Relaxed crystal structures

Ca2Mg3Au9 (C222), relaxed in r2SCAN:
{"group": "C222", "cell": {"a": 5.486, "b": 9.955, "c": 9.975}, "sites": [["Ca", "4k", 0.25, 0.25, 0.746], ["Mg", "2a", 0, 0, 0], ["Mg", "2b", 0, 0.5, 0], ["Mg", "2c", 0.5, 0, 0.5], ["Au", "2d", 0, 0, 0.5], ["Au", "4k", 0.25, 0.25, 0.0457], ["Au", "4k", 0.25, 0.25, 0.4455], ["Au", "8l", 0.2484, 0.45, 0.2444]]}

Ba3MgAu5 (P-62m), relaxed in r2SCAN:
{"group": "P-62m", "cell": {"a": 8.386, "c": 4.281}, "sites": [["Mg", "1a", 0, 0, 0], ["Au", "2c", "1/3", "2/3", 0], ["Au", "3f", 0.3146, 0, 0], ["Ba", "3g", 0.64, 0, 0.5]]}

Ba4MgAu5 (P21/m), relaxed in r2SCAN:
{"group": "P2_1/m", "cell": {"a": 8.637, "b": 4.844, "c": 14.931, "beta": 96.6}, "sites": [["Mg", "2e", 0.852, 0.25, 0.0419], ["Au", "2e", 0.2012, 0.25, 0.04], ["Au", "2e", 0.8123, 0.25, 0.2235], ["Au", "2e", 0.8415, 0.75, 0.3532], ["Au", "2e", 0.3277, 0.25, 0.228], ["Au", "2e", 0.3493, 0.75, 0.3559], ["Ba", "2e", 0.0625, 0.75, 0.1776], ["Ba", "2e", 0.5469, 0.75, 0.1379], ["Ba", "2e", 0.1064, 0.25, 0.4042], ["Ba", "2e", 0.6046, 0.25, 0.4011]]}

Ba2MgAu3 (Pmmn), relaxed in r2SCAN:
{"group": "Pmmn", "origin": 2, "cell": {"a": 4.475, "b": 4.636, "c": 16.776}, "sites": [["Mg", "2b", 0.25, 0.75, 0.0008], ["Au", "2a", 0.25, 0.25, 0.0925], ["Au", "2a", 0.25, 0.25, 0.2621], ["Au", "2b", 0.25, 0.75, 0.3706], ["Ba", "2a", 0.25, 0.25, 0.81], ["Ba", "2b", 0.25, 0.75, 0.5859]]}

Ba3MgAu4 (Cmcm), relaxed in r2SCAN:
{"group": "Cmcm", "cell": {"a": 4.503, "b": 45.568, "c": 4.711}, "sites": [["Mg", "4c", 0, 0.7497, 0.25], ["Au", "4c", 0, 0.2833, 0.25], ["Au", "4c", 0, 0.3454, 0.25], ["Au", "4c", 0, 0.6157, 0.25], ["Au", "4c", 0, 0.9786, 0.25], ["Ba", "4c", 0, 0.1809, 0.25], ["Ba", "4c", 0, 0.9001, 0.25], ["Ba", "4c", 0, 0.5376, 0.25]]}

Ba3MgAu5 (Pmmn), relaxed in r2SCAN:
{"group": "Pmmn", "origin": 2, "cell": {"a": 4.363, "b": 4.698, "c": 25.421}, "sites": [["Mg", "2b", 0.25, 0.75, 0.0019], ["Au", "2a", 0.25, 0.25, 0.0621], ["Au", "2a", 0.25, 0.25, 0.1734], ["Au", "2b", 0.25, 0.75, 0.234], ["Au", "2b", 0.25, 0.75, 0.3437], ["Au", "2a", 0.25, 0.25, 0.4132], ["Ba", "2a", 0.25, 0.25, 0.872], ["Ba", "2b", 0.25, 0.75, 0.7126], ["Ba", "2a", 0.25, 0.25, 0.5574]]}

Ba3MgAu5 (Pmmn), relaxed in r2SCAN:
{"group": "Pmmn", "origin": 2, "cell": {"a": 4.363, "b": 4.704, "c": 50.738}, "sites": [["Mg", "2b", 0.25, 0.75, 0.167], ["Mg", "2b", 0.25, 0.75, 0.8346], ["Au", "2b", 0.25, 0.75, 0.9567], ["Au", "2a", 0.25, 0.25, 0.921], ["Au", "2a", 0.25, 0.25, 0.8647], ["Au", "2a", 0.25, 0.25, 0.1971], ["Au", "2a", 0.25, 0.25, 0.2528], ["Au", "2b", 0.25, 0.75, 0.2834], ["Au", "2b", 0.25, 0.75, 0.3379], ["Au", "2a", 0.25, 0.25, 0.3668], ["Au", "2a", 0.25, 0.25, 0.4217], ["Au", "2b", 0.25, 0.75, 0.4567], ["Ba", "2b", 0.25, 0.75, 0.0285], ["Ba", "2a", 0.25, 0.25, 0.1028], ["Ba", "2a", 0.25, 0.25, 0.7699], ["Ba", "2b", 0.25, 0.75, 0.6891], ["Ba", "2a", 0.25, 0.25, 0.6067], ["Ba", "2b", 0.25, 0.75, 0.5288]]}

Ba3MgAu5 (Pmmn), relaxed in r2SCAN:
{"group": "Pmmn", "origin": 2, "cell": {"a": 4.463, "b": 4.618, "c": 25.368}, "sites": [["Mg", "2b", 0.25, 0.75, 0.0006], ["Au", "2a", 0.25, 0.25, 0.0616], ["Au", "2a", 0.25, 0.25, 0.173], ["Au", "2b", 0.25, 0.75, 0.2349], ["Au", "2b", 0.25, 0.75, 0.3441], ["Au", "2a", 0.25, 0.25, 0.5843], ["Ba", "2a", 0.25, 0.25, 0.8727], ["Ba", "2b", 0.25, 0.75, 0.7136], ["Ba", "2a", 0.25, 0.25, 0.4432]]}

Sr3MgAu5 (Pmmn), relaxed in r2SCAN:
{"group": "Pmmn", "origin": 2, "cell": {"a": 4.295, "b": 4.417, "c": 25.047}, "sites": [["Mg", "2b", 0.25, 0.75, 0.0004], ["Au", "2a", 0.25, 0.25, 0.0657], ["Au", "2a", 0.25, 0.25, 0.1755], ["Au", "2b", 0.25, 0.75, 0.2398], ["Au", "2b", 0.25, 0.75, 0.3483], ["Au", "2a", 0.25, 0.25, 0.579], ["Sr", "2a", 0.25, 0.25, 0.8696], ["Sr", "2b", 0.25, 0.75, 0.71], ["Sr", "2a", 0.25, 0.25, 0.4461]]}

Ra3MgAu5 (Pmmn), relaxed in r2SCAN:
{"group": "Pmmn", "origin": 2, "cell": {"a": 4.605, "b": 4.676, "c": 25.585}, "sites": [["Mg", "2b", 0.25, 0.75, -0.0003], ["Au", "2a", 0.25, 0.25, 0.0594], ["Au", "2a", 0.25, 0.25, 0.1716], ["Au", "2b", 0.25, 0.75, 0.2333], ["Au", "2b", 0.25, 0.75, 0.3426], ["Au", "2a", 0.25, 0.25, 0.5877], ["Ra", "2a", 0.25, 0.25, 0.8734], ["Ra", "2b", 0.25, 0.75, 0.7141], ["Ra", "2a", 0.25, 0.25, 0.4421]]}
